Relaxed crystal structures

K3As2Br9 (P-3m1), relaxed in r2SCAN+rVV10:
{"group": "P-3m1", "cell": {"a": 7.446, "c": 9.195}, "sites": [["K", "1a", 0, 0, 0], ["K", "2d", "1/3", "2/3", 0.3152], ["As", "2d", "1/3", "2/3", 0.8081], ["Br", "3e", 0.5, 0, 0], ["Br", "6i", 0.1696, 0.8304, 0.6637]]}

K3Bi2Br9 (P1), relaxed in r2SCAN+rVV10:
{"group": "P1", "cell": {"a": 7.497, "b": 7.48, "c": 10.455, "alpha": 85.09, "beta": 73.48, "gamma": 115.59}, "sites": [["K", "1a", 0.17, 0.503, 0.485], ["K", "1a", 0.6066, 0.3206, 0.0892], ["K", "1a", 0.4334, 0.7066, 0.8269], ["Bi", "1a", 0.8884, 0.9042, 0.2933], ["Bi", "1a", -0.003, 0.0385, 0.895], ["Br", "1a", 0.2164, -0.0911, 0.046], ["Br", "1a", 0.0448, 0.3192, 0.0863], ["Br", "1a", 0.5786, 0.7443, 0.1422], ["Br", "1a", 0.2033, 0.0932, 0.3954], ["Br", "1a", 0.5717, 0.9144, 0.5011], ["Br", "1a", 0.7954, 0.5142, 0.3855], ["Br", "1a", 0.3669, 0.3119, 0.6971], ["Br", "1a", 0.7762, 0.1794, 0.7808], ["Br", "1a", -0.0817, 0.7052, 0.7787]]}

Rb3Bi2Br9 (P-3m1), relaxed in r2SCAN+rVV10:
{"group": "P-3m1", "cell": {"a": 7.814, "c": 9.756}, "sites": [["Rb", "1a", 0, 0, 0], ["Rb", "2d", "1/3", "2/3", 0.3431], ["Bi", "2d", "1/3", "2/3", 0.8058], ["Br", "3e", 0.5, 0, 0], ["Br", "6i", 0.1625, 0.8375, 0.6574]]}
